Relaxed structures from a DFT study of the recoil ejection of CH3 from the surface of α-cristobalite SiO2(101) with 2.4 OSiMe3 and 2.4 OH per nm²

They can include metastable forms, forms that only their symmetry keeps from distorting, and reference structures, such as a clean host or a free molecule. Many lattices were held, and may come from another functional. Learned potentials proposed many of the starting structures, and made any amorphous part.

A slab (12 C, 48 H, 64 O and 36 Si atoms), relaxed in r2SCAN with the first 40 atoms held:
160
Lattice="12.8567 0 0 -2.0524 12.6918 0 0 0 26.1" pbc="T T F"
H 7.08 2.814 2
H 3.353 5.987 2
H -0.375 9.16 2
H 8.755 12.333 2
H 1.73 0.184 2.474
H 10.859 3.357 2.474
H 7.132 6.53 2.474
H 3.405 9.703 2.474
O 5.86 1.102 3.332
O 2.133 4.275 3.332
O 11.262 7.448 3.332
O 7.535 10.621 3.332
Si 6.589 2.542 3.355
Si 2.862 5.715 3.355
Si -0.866 8.888 3.355
Si 8.264 12.061 3.355
Si 2.254 0.294 3.843
O 9.266 0.518 3.773
Si 11.383 3.467 3.843
O 5.539 3.691 3.773
Si 7.656 6.64 3.843
O 1.812 6.864 3.773
Si 3.929 9.813 3.843
O 10.941 10.037 3.773
O 0 2.816 3.898
O 9.129 5.989 3.898
O 5.402 9.162 3.898
O 1.675 12.335 3.898
Si 5.232 0.017 4.345
O 2.383 1.84 4.29
Si 1.505 3.19 4.345
O 11.512 5.013 4.29
Si 10.634 6.363 4.345
O 7.785 8.186 4.29
Si 6.907 9.536 4.345
O 4.058 11.358 4.29
O 7.806 2.577 4.414
O 4.078 5.75 4.414
O 0.351 8.923 4.414
O 9.48 12.096 4.414
Si 9.103 1.722 4.841
Si 1.648 8.069 4.844
O 10.409 2.672 4.862
Si 5.376 4.891 4.851
O 6.68 5.845 4.863
O 2.956 9.016 4.861
Si 10.777 11.235 4.859
O -0.775 12.19 4.862
O 5.268 0.625 5.845
O 10.663 6.981 5.841
O 1.503 3.776 5.863
O 6.918 10.131 5.857
O 8.898 1.124 6.319
O 5.184 4.301 6.34
O 1.441 7.495 6.333
O 10.587 10.657 6.356
O 9.609 5.052 7.246
O 2.117 11.4 7.245
Si 4.837 0.178 7.337
Si 10.245 6.536 7.337
O 5.871 8.218 7.307
O 0.484 1.877 7.356
Si 1.119 3.361 7.382
Si 6.507 9.701 7.362
O 11.092 0.571 7.704
O 7.369 3.768 7.749
O 3.624 6.938 7.712
Si 9.595 1.155 7.773
Si 5.857 4.319 7.811
Si 2.13 7.53 7.791
O -0.115 10.103 7.788
Si -1.627 10.663 7.844
O 3.737 1.198 7.933
O 9.136 7.54 7.944
O 0.033 4.375 8.024
O 5.409 10.712 7.982
O 6.108 0.209 8.328
Si 12.546 0.871 8.347
O 2.42 3.417 8.336
Si 8.867 4.057 8.287
O 11.528 6.579 8.311
Si 5.094 7.219 8.315
O 7.78 9.74 8.348
Si 1.381 10.426 8.314
O 9.673 2.662 8.356
O 5.899 5.824 8.407
O 2.197 9.033 8.389
O -1.566 12.165 8.45
O 8.717 0.238 8.752
O 4.998 3.373 8.789
O 1.268 6.603 8.775
O 10.348 9.724 8.813
Si 3.639 2.504 8.882
Si -0.086 5.734 8.901
Si 8.999 8.839 8.907
Si 5.315 12.055 8.885
O 8.901 4.652 9.793
O 5.032 7.808 9.825
O 1.414 11.071 9.802
O 12.442 1.46 9.854
H 1.063 11.958 9.944
H 12.068 2.336 9.998
H 8.459 5.487 9.989
H 4.664 8.687 9.975
O 3.391 2.017 10.395
O 8.722 8.353 10.409
O 5.148 11.709 10.447
O -0.292 5.424 10.467
H 0.027 8.501 10.506
H 7.681 2.141 10.716
H 11.191 8.216 10.915
H 5.99 1.742 11.037
H 3.877 4.963 11.249
C -0.646 8.144 11.293
H 9.907 0.333 11.358
C 7.002 1.687 11.445
H 6.389 9.885 11.409
H 0.927 3.62 11.475
H 6.881 6.059 11.464
H 2.28 6.826 11.603
H 5.25 3.986 11.773
Si -0.157 6.426 11.803
Si 5.458 12.626 11.813
Si 3.183 2.667 11.918
Si 8.104 8.149 11.935
C 4.203 4.223 11.986
H 0.842 1.973 12.108
H 8.483 5.652 12.127
H -0.548 8.844 12.129
C 1.369 2.928 12.196
C 7.654 6.36 12.181
H 5.676 8.491 12.219
C 6.553 9.142 12.191
C 7.28 12.638 12.204
H 7.04 2.309 12.346
C 1.6 6.523 12.404
H 7.682 11.657 12.463
H 1.967 5.587 12.826
H 10.567 5.636 12.794
H 3.408 11.771 12.889
H 3.317 0.46 13.039
H 4.161 4.698 12.971
H 9.679 9.743 12.99
H 9.515 0.614 13.054
C 11.612 5.673 13.11
H 6.611 9.67 13.147
H 4.853 1.323 13.19
C 3.771 1.445 13.186
H 1.187 3.321 13.201
H 7.203 6.255 13.175
H 1.658 7.288 13.188
H 10.263 8.089 13.197
C 9.368 8.71 13.179
C 4.456 11.868 13.183
H 11.929 4.646 13.316
H 4.82 10.87 13.437
H 11.662 6.233 14.049
H 4.494 12.479 14.091
H 3.473 1.793 14.181
H 8.918 8.678 14.178
